Relaxed structures: P21/c La2SiO5(100) on I-42d CuGaSe2(101)

2 cells of La2SiO5(100) on 3 of CuGaSe2(101), with [001] along [11-1]; the film is strained by +2.0% and −3.2% in the plane and +1.0% along its normal. The learned potential PET-MAD placed the film on the substrate, for up to three pairs of terminations. DFT then relaxed up to 6 Å on each side of the interface, with the rest of the substrate held and the rest of the film rigid, and the same atoms of each slab alone.

The interface (30 Cu, 30 Ga, 48 La, 120 O, 60 Se and 24 Si atoms), relaxed in r2SCAN+rVV10:
312
Lattice="-2.7971 6.1885 0 -13.9858 -6.1885 0 0 0 64" pbc="T T F"
Se -15.368 -0.883 6.75
Se -9.774 -0.883 6.75
Se -4.179 -0.883 6.75
Se -12.672 -3.274 7.761
Se -9.874 2.914 7.761
Se -4.28 2.914 7.761
Ga -14.379 0.838 7.939
Ga -8.784 0.838 7.939
Ga -3.19 0.838 7.939
Ga -11.201 -1.532 8.535
Ga -5.606 -1.532 8.535
Ga -2.809 4.657 8.535
Se -12.502 0.423 9.314
Se -6.907 0.423 9.314
Se -1.313 0.423 9.314
Cu -13.873 -3.852 9.755
Cu -11.076 2.336 9.755
Cu -5.482 2.336 9.755
Se -15.382 -2.083 10.452
Se -9.787 -2.083 10.452
Se -6.99 4.105 10.452
Cu -14.018 -0.21 11.067
Cu -8.424 -0.21 11.067
Cu -2.829 -0.21 11.067
Se -12.592 -4.522 11.686
Se -9.795 1.666 11.686
Se -4.201 1.666 11.686
Ga -11.189 -2.662 12.327
Ga -8.392 3.527 12.327
Ga -2.797 3.527 12.327
Se -12.609 -0.798 12.95
Se -7.015 -0.798 12.95
Se -4.217 5.39 12.95
Ga -13.986 -5.124 13.574
Ga -11.189 1.065 13.574
Ga -5.594 1.065 13.574
Se -9.79 -3.251 14.217
Se -6.993 2.938 14.217
Se -1.399 2.938 14.217
Cu -13.986 -1.397 14.822
Cu -8.392 -1.397 14.822
Cu -5.594 4.791 14.822
Se -15.363 0.466 15.446
Se -9.768 0.466 15.446
Se -4.174 0.466 15.446
Cu -11.189 -3.859 16.069
Cu -8.392 2.329 16.069
Cu -2.797 2.329 16.069
Se -12.587 -2.006 16.674
Se -6.993 -2.006 16.674
Se -4.196 4.183 16.674
Ga -11.189 -0.133 17.317
Ga -5.594 -0.133 17.317
Ga -2.797 6.055 17.317
Se -12.609 1.73 17.941
Se -7.014 1.73 17.941
Se -1.42 1.73 17.941
Ga -13.986 -2.595 18.564
Ga -8.392 -2.595 18.564
Ga -5.594 3.593 18.564
Se -15.384 -0.722 19.208
Se -9.79 -0.722 19.208
Se -4.196 -0.722 19.208
Cu -13.986 1.131 19.812
Cu -8.392 1.131 19.812
Cu -2.797 1.131 19.812
Se -12.566 -3.194 20.436
Se -9.768 2.994 20.436
Se -4.174 2.994 20.436
Cu -11.189 -1.331 21.06
Cu -5.594 -1.331 21.06
Cu -2.797 4.858 21.06
Se -12.587 0.523 21.664
Se -6.993 0.523 21.664
Se -1.399 0.523 21.664
Ga -13.986 -3.793 22.307
Ga -11.189 2.396 22.307
Ga -5.594 2.396 22.307
Se -15.406 -1.93 22.931
Se -9.812 -1.93 22.931
Se -7.014 4.259 22.931
Ga -13.986 -0.066 23.555
Ga -8.392 -0.066 23.555
Ga -2.797 -0.066 23.555
Se -12.587 -4.382 24.198
Se -9.79 1.806 24.198
Se -4.196 1.806 24.198
Cu -11.189 -2.529 24.802
Cu -8.392 3.66 24.802
Cu -2.797 3.66 24.802
Se -12.566 -0.665 25.426
Se -6.971 -0.665 25.426
Se -4.174 5.523 25.426
Cu -11.225 1.205 26.005
Cu -13.952 -5.014 26.086
Cu -5.57 1.175 26.067
Se -15.353 -3.122 26.615
Se -9.804 -3.135 26.616
Se -6.955 3.058 26.606
Ga -13.956 -1.286 27.344
Ga -8.406 -1.285 27.261
Ga -5.601 4.923 27.315
Se -9.778 0.614 27.79
Se -4.138 0.664 27.925
Se -15.38 0.581 27.976
Ga -8.357 2.48 28.479
Ga -11.117 -3.726 28.558
Ga -2.684 2.535 28.557
Se -6.914 -1.767 29.083
Se -12.625 -1.961 29.305
Cu -11.452 0.039 29.254
Se -4.243 4.296 29.294
Cu -5.903 0.387 29.386
Cu -0.364 0.236 29.487
Se -12.554 1.762 30.375
Se -7.406 1.762 30.48
Se -1.549 1.977 30.525
Cu -5.311 2.782 30.735
Cu -8.078 -2.855 30.769
Cu -13.869 -2.557 31.262
O -7.396 -2.788 32.611
O -14.36 -1.062 32.617
O -4.878 2.179 32.609
O -12.934 -3.642 32.781
O -11.613 -0.832 32.833
La -9.643 1.124 32.837
La -2.686 4.195 32.798
La -10.628 -2.908 32.871
O -5.692 -0.584 32.868
La -3.472 0.243 32.857
O -0.408 0.185 32.889
Si -6.949 -1.414 33.422
Si -13.091 -0.449 33.434
O -7.659 2.367 33.433
Si -14.056 -4.553 33.527
O -8.447 -0.71 33.494
O -12.94 1.171 33.642
O -1.583 2.294 33.644
Si -6.1 2.734 33.593
O -5.661 4.322 33.581
O -6.67 -1.648 35.048
O -13.253 -0.889 35.036
O -13.601 -4.647 35.116
O -3.28 0.356 35.149
O -9.934 1.095 35.12
O -2.866 4.22 35.126
O -10.279 -2.755 35.17
O -5.867 2.325 35.173
La -8.937 -1.001 35.999
La -12.122 1.323 36.018
La -1.966 2.13 36.073
La -5.064 4.46 36.052
La -8.407 2.635 36.172
La -12.379 -2.783 36.317
La -15.444 -0.433 36.282
La -5.37 0.263 36.288
O -4.398 -1.751 37.121
O -7.563 0.601 37.103
O -11.397 -4.826 37.157
O -14.561 -2.476 37.18
O -8.097 -3.024 37.255
O -11.124 -0.638 37.258
O -1.087 0.09 37.26
O -4.088 2.476 37.285
O -11.986 -2.55 38.741
O -15.868 -0.545 38.745
O -4.994 0.545 38.741
O -8.875 2.549 38.745
Si -7.597 -3.032 38.823
Si -11.422 -1.008 38.829
Si -0.604 0.062 38.823
Si -4.429 2.086 38.829
O -14.314 -4.635 39.434
O -7.321 -1.541 39.434
O -12.719 -0.232 39.447
O -5.726 2.862 39.447
La -11.689 -4.749 39.621
La -14.394 -2.223 39.623
La -4.696 -1.655 39.621
La -7.401 0.871 39.623
O -8.625 -3.787 39.796
O -10.185 -0.72 39.806
O -1.632 -0.693 39.796
O -3.192 2.374 39.806
O -13.023 -3.343 41.404
O -14.583 -0.274 41.417
O -6.03 -0.249 41.404
O -7.59 2.82 41.417
La -8.815 -1.836 41.589
La -11.525 0.689 41.592
La -1.822 1.258 41.589
La -4.532 3.783 41.592
O -10.49 -3.828 41.767
O -3.497 -0.733 41.767
O -8.898 0.573 41.779
O -1.905 3.667 41.779
Si -11.788 -3.051 42.383
Si -15.613 -1.029 42.387
Si -4.795 0.043 42.383
Si -8.62 2.065 42.387
O -11.229 -1.509 42.473
O -4.236 1.585 42.473
O -10.139 2.674 42.466
O -3.146 5.768 42.466
O -12.101 -3.413 43.952
O -15.155 -1.027 43.962
O -5.108 -0.318 43.952
O -8.162 2.068 43.962
O -8.696 -1.578 44.051
O -11.791 0.76 44.061
O -1.703 1.516 44.051
O -4.798 3.854 44.061
La -10.903 -1.276 44.946
La -3.91 1.818 44.946
La -10.548 2.598 44.947
La -3.555 5.692 44.947
La -14.28 -3.084 45.144
La -7.287 0.01 45.144
La -13.923 0.789 45.146
La -6.93 3.884 45.146
O -13.334 -5.098 46.038
O -6.341 -2.004 46.038
O -13.035 -1.247 46.03
O -6.042 1.847 46.03
O -9.929 -3.262 46.138
O -2.937 -0.168 46.138
O -9.672 0.541 46.128
O -2.679 3.635 46.128
O -14.686 -3.159 47.624
O -7.693 -0.065 47.624
O -13.602 1.025 47.62
O -6.609 4.119 47.62
Si -10.24 -3.623 47.708
Si -3.247 -0.528 47.708
Si -9.213 0.542 47.702
Si -2.22 3.636 47.702
O -11.537 -2.846 48.325
O -15.929 -1.061 48.312
O -4.544 0.248 48.325
O -8.937 2.034 48.312
La -13.212 -4.837 48.502
La -6.22 -1.743 48.502
La -13.305 -1.175 48.5
La -6.312 1.919 48.5
O -9.004 -3.334 48.685
O -10.241 -0.213 48.675
O -2.011 -0.24 48.685
O -3.248 2.881 48.675
O -13.401 -2.888 50.296
O -14.639 0.231 50.282
O -6.408 0.206 50.296
O -7.646 3.325 50.282
La -10.343 -1.925 50.471
La -3.35 1.169 50.471
La -10.43 1.738 50.468
La -3.437 4.832 50.468
O -12.105 -0.253 50.646
O -5.112 2.841 50.646
O -7.716 -2.041 50.658
O -0.723 1.053 50.658
Si -14.431 -3.643 51.266
Si -7.438 -0.549 51.266
O -8.958 0.059 51.344
Si -13.404 0.523 51.261
O -1.965 3.154 51.344
Si -6.411 3.617 51.261
O -10.047 -4.123 51.351
O -3.054 -1.029 51.351
O -13.936 -3.652 52.821
O -6.944 -0.558 52.821
O -13.725 0.148 52.818
O -6.732 3.242 52.818
O -10.642 -1.855 52.935
O -3.649 1.239 52.935
O -10.283 2.004 52.925
O -3.29 5.098 52.925
La -9.652 -3.87 53.811
La -2.659 -0.775 53.811
La -9.42 -0.052 53.813
La -2.427 3.042 53.813
La -13.095 -5.69 54.053
La -6.103 -2.596 54.053
La -12.749 -1.82 54.062
La -5.757 1.274 54.062
O -11.755 -3.919 54.948
O -8.365 -1.943 54.949
O -4.762 -0.825 54.948
O -1.372 1.151 54.949
O -14.972 -1.622 54.956
O -11.729 0.294 54.966
O -7.979 1.472 54.956
O -4.736 3.388 54.966
O -13.581 -5.983 56.517
O -6.588 -2.889 56.517
O -12.205 -1.666 56.522
O -5.212 1.428 56.522
Si -8.052 -2.12 56.585
Si -11.809 -0.062 56.601
Si -1.059 0.974 56.585
Si -4.816 3.032 56.601
O -9.328 -2.925 57.137
O -2.335 0.17 57.137
La -11.536 -3.753 57.217
La -15.248 -1.675 57.224
La -4.543 -0.659 57.217
O -10.362 0.345 57.165
La -8.255 1.419 57.224
O -3.369 3.44 57.165
O -14.566 -3.824 57.298
O -7.573 -0.73 57.298
O -13.18 0.492 57.306
O -6.187 3.587 57.306

The strained slab of P21/c La2SiO5(100) alone (48 La, 120 O and 24 Si atoms), relaxed in r2SCAN+rVV10:
192
Lattice="-2.7971 6.1885 0 -13.9858 -6.1885 0 0 0 38.4" pbc="T T F"
O -7.509 -2.815 6.91
O -11.658 -0.928 6.905
O -0.49 0.288 6.909
O -4.689 2.156 6.904
O -14.476 -0.803 7.039
La -3.536 0.203 7.044
La -9.62 1.213 7.047
La -2.599 4.321 7.039
O -12.709 -3.714 7.085
La -10.498 -2.88 7.053
O -5.739 -0.632 7.062
O -7.508 2.283 7.06
Si -13.986 -4.519 7.641
Si -7.009 -1.434 7.637
Si -13.035 -0.397 7.625
Si -6.059 2.692 7.628
O -8.486 -0.681 7.72
O -12.625 1.208 7.716
O -1.474 2.427 7.718
O -5.655 4.298 7.714
O -13.674 -4.71 9.277
O -10.282 -2.737 9.318
O -6.684 -1.616 9.271
O -13.12 -0.763 9.258
O -3.295 0.358 9.308
O -9.875 1.15 9.312
O -6.13 2.33 9.264
O -2.879 4.247 9.303
La -8.947 -0.963 10.191
La -12.098 1.353 10.181
La -1.954 2.13 10.182
La -5.104 4.448 10.173
La -12.392 -2.779 10.433
La -15.428 -0.41 10.435
La -5.399 0.316 10.438
La -8.434 2.685 10.431
O -11.4 -4.793 11.302
O -14.568 -2.471 11.307
O -4.405 -1.698 11.3
O -7.573 0.625 11.31
O -8.111 -2.998 11.418
O -11.122 -0.611 11.421
O -1.119 0.095 11.417
O -4.128 2.483 11.421
O -12.005 -2.526 12.896
O -15.887 -0.521 12.9
O -5.013 0.568 12.896
O -8.894 2.573 12.9
Si -7.616 -3.009 12.978
Si -11.441 -0.985 12.984
Si -0.623 0.086 12.978
Si -4.448 2.11 12.984
O -14.333 -4.611 13.589
O -7.34 -1.517 13.589
O -12.738 -0.209 13.602
O -5.745 2.886 13.602
La -11.708 -4.725 13.776
La -14.413 -2.199 13.778
La -4.715 -1.631 13.776
La -7.42 0.895 13.778
O -8.644 -3.764 13.951
O -10.204 -0.696 13.961
O -1.651 -0.669 13.951
O -3.212 2.398 13.961
O -13.042 -3.32 15.559
O -14.602 -0.25 15.572
O -6.049 -0.225 15.559
O -7.609 2.844 15.572
La -8.833 -1.813 15.744
La -11.544 0.713 15.747
La -1.841 1.282 15.744
La -4.551 3.807 15.747
O -10.509 -3.804 15.922
O -3.516 -0.71 15.922
O -8.917 0.597 15.934
O -1.924 3.691 15.934
Si -11.807 -3.028 16.538
Si -15.632 -1.005 16.543
Si -4.814 0.067 16.538
Si -8.639 2.089 16.543
O -11.248 -1.485 16.628
O -4.255 1.609 16.628
O -10.158 2.697 16.621
O -3.165 5.792 16.621
O -12.12 -3.389 18.107
O -15.174 -1.003 18.117
O -5.127 -0.295 18.107
O -8.181 2.091 18.117
O -8.714 -1.554 18.206
O -11.81 0.784 18.216
O -1.722 1.54 18.206
O -4.817 3.878 18.216
La -10.922 -1.253 19.101
La -3.929 1.842 19.101
La -10.567 2.621 19.102
La -3.574 5.716 19.102
La -14.299 -3.061 19.299
La -7.306 0.033 19.299
La -13.942 0.813 19.301
La -6.949 3.907 19.301
O -13.353 -5.075 20.193
O -6.36 -1.981 20.193
O -13.054 -1.223 20.186
O -6.061 1.871 20.186
O -9.948 -3.238 20.294
O -2.956 -0.144 20.294
O -9.691 0.565 20.283
O -2.698 3.659 20.283
O -14.705 -3.136 21.779
O -7.712 -0.041 21.779
O -13.621 1.048 21.775
O -6.628 4.143 21.775
Si -10.259 -3.599 21.863
Si -3.266 -0.505 21.863
Si -9.232 0.566 21.857
Si -2.239 3.66 21.857
O -11.556 -2.823 22.48
O -15.948 -1.037 22.468
O -4.563 0.271 22.48
O -8.956 2.057 22.468
La -13.231 -4.814 22.657
La -6.239 -1.719 22.657
La -13.324 -1.151 22.655
La -6.331 1.943 22.655
O -9.023 -3.311 22.84
O -10.26 -0.189 22.83
O -2.03 -0.216 22.84
O -3.267 2.905 22.83
O -14.658 0.255 24.438
O -7.665 3.349 24.438
O -13.42 -2.865 24.451
O -6.427 0.23 24.451
La -10.362 -1.901 24.626
La -3.369 1.193 24.626
La -10.449 1.761 24.623
La -3.456 4.856 24.623
O -7.735 -2.017 24.813
O -12.124 -0.23 24.801
O -0.742 1.077 24.813
O -5.131 2.865 24.801
Si -14.45 -3.62 25.421
Si -7.457 -0.526 25.421
Si -13.423 0.547 25.417
Si -6.43 3.641 25.417
O -10.066 -4.099 25.506
O -3.073 -1.005 25.506
O -8.977 0.083 25.5
O -1.984 3.177 25.5
O -13.955 -3.629 26.976
O -6.963 -0.534 26.976
O -13.744 0.171 26.973
O -6.751 3.266 26.973
O -10.661 -1.831 27.09
O -3.668 1.263 27.09
O -10.302 2.028 27.081
O -3.309 5.122 27.081
La -9.671 -3.846 27.966
La -2.678 -0.752 27.966
La -9.439 -0.028 27.968
La -2.446 3.066 27.968
La -13.114 -5.666 28.208
La -6.122 -2.572 28.208
La -12.768 -1.796 28.217
La -5.776 1.298 28.217
O -11.774 -3.895 29.103
O -8.384 -1.919 29.105
O -14.991 -1.598 29.111
O -4.781 -0.801 29.103
O -11.748 0.318 29.121
O -1.391 1.175 29.105
O -7.998 1.496 29.111
O -4.755 3.412 29.121
O -13.6 -5.959 30.673
O -6.607 -2.865 30.673
Si -8.071 -2.096 30.74
O -12.224 -1.643 30.677
Si -1.078 0.998 30.74
O -5.231 1.452 30.677
Si -11.828 -0.038 30.757
Si -4.835 3.056 30.757
O -9.347 -2.901 31.293
O -2.354 0.193 31.293
O -10.381 0.369 31.32
O -3.388 3.463 31.32
La -11.555 -3.729 31.372
La -15.267 -1.651 31.379
La -4.562 -0.635 31.372
La -8.274 1.443 31.379
O -14.585 -3.8 31.453
O -7.592 -0.706 31.453
O -13.199 0.516 31.461
O -6.206 3.61 31.461

The interface (30 Cu, 30 Ga, 48 La, 120 O, 60 Se and 24 Si atoms), relaxed in r2SCAN+rVV10:
312
Lattice="-2.7971 6.1885 0 -13.9858 -6.1885 0 0 0 64" pbc="T T F"
Se -12.968 1.667 6.685
Se -7.374 1.667 6.685
Se -1.78 1.667 6.685
Cu -14.066 -5.806 7.375
Cu -11.269 0.382 7.375
Cu -5.675 0.382 7.375
Cu -14.308 -3.24 7.971
Cu -8.714 -3.24 7.971
Cu -5.917 2.949 7.971
Se -15.28 -0.962 8.268
Se -9.686 -0.962 8.268
Se -4.092 -0.962 8.268
Ga -13.901 1.01 8.777
Ga -8.307 1.01 8.777
Ga -2.712 1.01 8.777
Se -12.566 -3.348 9.521
Se -9.768 2.841 9.521
Se -4.174 2.84 9.521
Ga -11.184 -1.436 10.118
Ga -5.59 -1.436 10.118
Ga -2.793 4.752 10.118
Se -12.591 0.419 10.757
Se -6.996 0.419 10.757
Se -1.402 0.419 10.757
Cu -13.991 -3.923 11.36
Cu -11.194 2.265 11.36
Cu -5.6 2.265 11.36
Se -15.363 -2.063 11.984
Se -9.768 -2.063 11.984
Se -6.971 4.126 11.984
Cu -13.986 -0.2 12.607
Cu -8.392 -0.199 12.607
Cu -2.797 -0.199 12.607
Se -12.587 -4.535 13.212
Se -9.79 1.654 13.212
Se -4.196 1.654 13.212
Ga -11.189 -2.662 13.855
Ga -8.392 3.527 13.855
Ga -2.797 3.527 13.855
Se -12.609 -0.798 14.479
Se -7.015 -0.798 14.479
Se -4.217 5.39 14.479
Ga -13.986 -5.124 15.102
Ga -11.189 1.065 15.102
Ga -5.594 1.065 15.102
Se -9.79 -3.251 15.745
Se -6.993 2.938 15.745
Se -1.399 2.938 15.745
Cu -13.986 -1.397 16.35
Cu -8.392 -1.397 16.35
Cu -5.594 4.791 16.35
Se -15.363 0.466 16.974
Se -9.768 0.466 16.974
Se -4.174 0.466 16.974
Cu -11.189 -3.859 17.598
Cu -8.392 2.329 17.598
Cu -2.797 2.329 17.598
Se -12.587 -2.006 18.202
Se -6.993 -2.006 18.202
Se -4.196 4.183 18.202
Ga -11.189 -0.133 18.845
Ga -5.594 -0.133 18.845
Ga -2.797 6.055 18.845
Se -12.609 1.73 19.469
Se -7.014 1.73 19.469
Se -1.42 1.73 19.469
Ga -13.986 -2.595 20.093
Ga -8.392 -2.595 20.093
Ga -5.594 3.593 20.093
Se -15.384 -0.722 20.736
Se -9.79 -0.722 20.736
Se -4.196 -0.722 20.736
Cu -13.986 1.131 21.34
Cu -8.392 1.131 21.34
Cu -2.797 1.131 21.34
Se -12.566 -3.194 21.964
Se -9.768 2.994 21.964
Se -4.174 2.994 21.964
Cu -11.189 -1.331 22.588
Cu -5.594 -1.331 22.588
Cu -2.797 4.858 22.588
Se -12.587 0.523 23.192
Se -6.993 0.523 23.192
Se -1.399 0.523 23.192
Ga -13.986 -3.793 23.835
Ga -11.189 2.396 23.835
Ga -5.594 2.396 23.835
Se -15.406 -1.93 24.459
Se -9.812 -1.93 24.459
Se -7.014 4.259 24.459
Ga -13.986 -0.066 25.083
Ga -8.392 -0.066 25.083
Ga -2.797 -0.066 25.083
Se -12.547 -4.356 25.715
Se -9.814 1.785 25.741
Se -4.177 1.797 25.726
Cu -8.429 3.65 26.343
Cu -11.138 -2.514 26.424
Cu -2.758 3.639 26.369
Se -12.543 -0.618 26.943
Se -4.119 5.547 26.912
Se -7.032 -0.675 26.951
Cu -13.82 -5.06 27.607
Cu -5.461 1.026 27.612
Cu -11.14 1.245 27.698
Se -6.796 3.017 27.963
Se -15.229 -3.159 28.126
Se -9.842 -3.199 28.355
Ga -8.542 -1.224 28.802
Ga -2.742 -1.201 28.774
Ga -13.93 -1.186 28.86
Ga -8.699 2.683 29.245
Ga -3.061 2.559 29.536
Se -15.468 0.53 29.587
Se -4.207 0.511 29.578
Se -9.823 0.666 29.676
Ga -11.295 -3.793 30.366
Se -6.77 -1.635 30.362
Se -12.37 -1.66 30.556
Se -4.419 4.071 30.638
O -10.636 -4.218 32.029
O -2.014 1.922 32.668
O -7.544 3.077 32.792
O -14.87 -0.138 32.861
La -0.726 -0.03 32.914
La -6.74 0.943 32.858
La -7.516 -3.167 32.975
La -14.221 -2.277 32.96
O -3.054 -0.832 32.995
O -9.301 -1.754 33.075
O -4.78 2.058 33.088
Si -11.516 -4.858 33.267
O -12.988 -4.153 33.499
Si -4.272 -1.718 33.536
O -12.013 -1.066 33.549
O -9.899 0.78 33.484
O -5.798 -1.043 33.621
Si -3.29 2.439 33.562
Si -10.431 -0.776 33.712
O -2.868 4.031 33.672
O -10.791 -4.75 34.744
O -7.098 0.874 35.142
O -7.432 -3.065 35.22
O -0.528 0.086 35.23
O -3.292 2.04 35.172
O -6.738 4.277 35.159
O -14.177 -2.277 35.268
O -10.302 -0.922 35.374
La -13.174 -4.309 36.052
La -6.165 -1.23 36.102
La -12.648 -0.666 36.136
La -9.292 1.088 36.126
La -2.34 4.194 36.154
La -9.599 -3.026 36.304
La -2.616 0.029 36.316
La -5.659 2.397 36.285
O -11.785 -2.729 37.124
O -11.471 1.14 37.142
O -4.794 0.358 37.185
O -4.458 4.199 37.194
O -8.29 -0.884 37.307
O -15.085 -0.126 37.275
O -1.325 2.204 37.3
O -8.102 2.924 37.296
O -9.203 -2.797 38.768
O -13.084 -0.793 38.773
O -2.21 0.297 38.768
O -6.091 2.301 38.773
Si -8.638 -1.256 38.856
Si -14.604 -0.186 38.851
Si -1.646 1.838 38.856
Si -7.611 2.908 38.851
O -11.531 -4.883 39.461
O -4.538 -1.788 39.461
O -9.935 -0.48 39.474
O -2.942 2.614 39.474
La -11.703 1.192 39.648
La -4.71 4.286 39.648
La -11.611 -2.471 39.65
La -4.618 0.624 39.65
O -14.395 -4.062 39.834
O -7.402 -0.968 39.834
O -15.632 -0.941 39.823
O -8.639 2.153 39.823
O -10.24 -3.591 41.431
O -11.8 -0.522 41.444
O -3.247 -0.497 41.431
O -4.807 2.572 41.444
La -13.024 -5.178 41.617
La -6.031 -2.084 41.617
La -8.741 0.441 41.62
La -1.748 3.536 41.62
O -13.107 -2.769 41.806
O -6.114 0.325 41.806
O -10.504 2.113 41.795
O -3.511 5.207 41.795
Si -9.005 -3.299 42.41
Si -12.829 -1.277 42.415
Si -2.012 -0.205 42.41
Si -5.836 1.817 42.415
O -8.445 -1.757 42.5
O -14.349 -0.669 42.493
O -1.453 1.337 42.5
O -7.356 2.426 42.493
O -9.317 -3.66 43.98
O -12.372 -1.274 43.989
O -2.324 -0.566 43.98
O -5.379 1.82 43.989
O -12.905 -4.92 44.078
O -5.912 -1.826 44.078
O -9.008 0.512 44.089
O -2.015 3.606 44.089
La -8.12 -1.524 44.974
La -14.757 -0.744 44.974
La -1.127 1.57 44.974
La -7.764 2.35 44.974
La -11.497 -3.332 45.171
La -4.504 -0.238 45.171
La -11.139 0.542 45.173
La -4.146 3.636 45.173
O -10.251 -1.495 46.058
O -13.348 0.842 46.066
O -3.258 1.6 46.058
O -6.355 3.936 46.066
O -13.882 -2.801 46.156
O -6.889 0.293 46.156
O -9.943 2.679 46.166
O -2.95 5.773 46.166
O -10.819 0.777 47.647
O -3.826 3.871 47.647
O -11.903 -3.407 47.651
Si -13.422 -2.8 47.729
O -4.91 -0.313 47.651
Si -6.429 0.294 47.729
Si -10.254 2.318 47.735
Si -3.261 5.412 47.735
O -13.146 -1.308 48.34
O -6.153 1.786 48.34
O -8.754 -3.094 48.353
O -1.761 0 48.353
La -10.521 -1.423 48.527
La -13.226 1.103 48.529
La -3.529 1.672 48.527
La -6.233 4.198 48.529
O -14.45 -3.555 48.702
O -16.011 -0.488 48.713
O -7.457 -0.461 48.702
O -9.018 2.607 48.713
O -10.618 -3.136 50.323
O -11.855 -0.017 50.31
O -3.625 -0.042 50.323
O -4.862 3.077 50.31
La -7.56 -2.173 50.498
La -14.64 -1.604 50.495
La -0.567 0.921 50.498
La -7.647 1.49 50.495
O -9.322 -0.501 50.674
O -14.723 0.805 50.685
O -2.329 2.593 50.674
O -7.73 3.9 50.685
Si -11.648 -3.891 51.294
Si -4.655 -0.797 51.294
Si -10.62 0.275 51.289
Si -3.628 3.369 51.289
O -13.167 -3.283 51.372
O -6.174 -0.188 51.372
O -10.061 1.817 51.379
O -3.068 4.912 51.379
O -11.153 -3.9 52.849
O -4.16 -0.806 52.849
O -10.942 -0.1 52.845
O -3.949 2.994 52.845
O -7.859 -2.103 52.962
O -14.492 -1.338 52.953
O -0.866 0.991 52.962
O -7.5 1.756 52.953
La -13.63 -3.394 53.84
La -6.637 -0.3 53.84
La -9.666 2.071 53.838
La -2.673 5.165 53.838
La -9.966 -2.068 54.089
La -13.109 0.251 54.08
La -2.973 1.026 54.089
La -6.117 3.345 54.08
O -12.574 -5.285 54.977
O -5.581 -2.191 54.977
O -12.188 -1.87 54.983
O -8.945 0.046 54.993
O -5.196 1.225 54.983
O -11.769 2.022 54.975
O -1.952 3.14 54.993
O -4.776 5.116 54.975
O -9.422 -1.914 56.549
O -13.595 -0.042 56.545
O -2.429 1.18 56.549
O -6.602 3.052 56.545
Si -9.026 -0.31 56.629
Si -15.058 0.727 56.613
Si -2.033 2.784 56.629
Si -8.065 3.821 56.613
O -14.572 -2.997 57.193
O -16.334 -0.078 57.165
O -7.579 0.098 57.193
La -11.55 2.188 57.244
O -9.342 3.016 57.165
La -4.557 5.282 57.244
O -11.783 -4.072 57.326
La -12.464 -1.923 57.251
O -4.79 -0.977 57.326
O -10.396 0.245 57.334
La -5.472 1.171 57.251
O -3.403 3.339 57.334
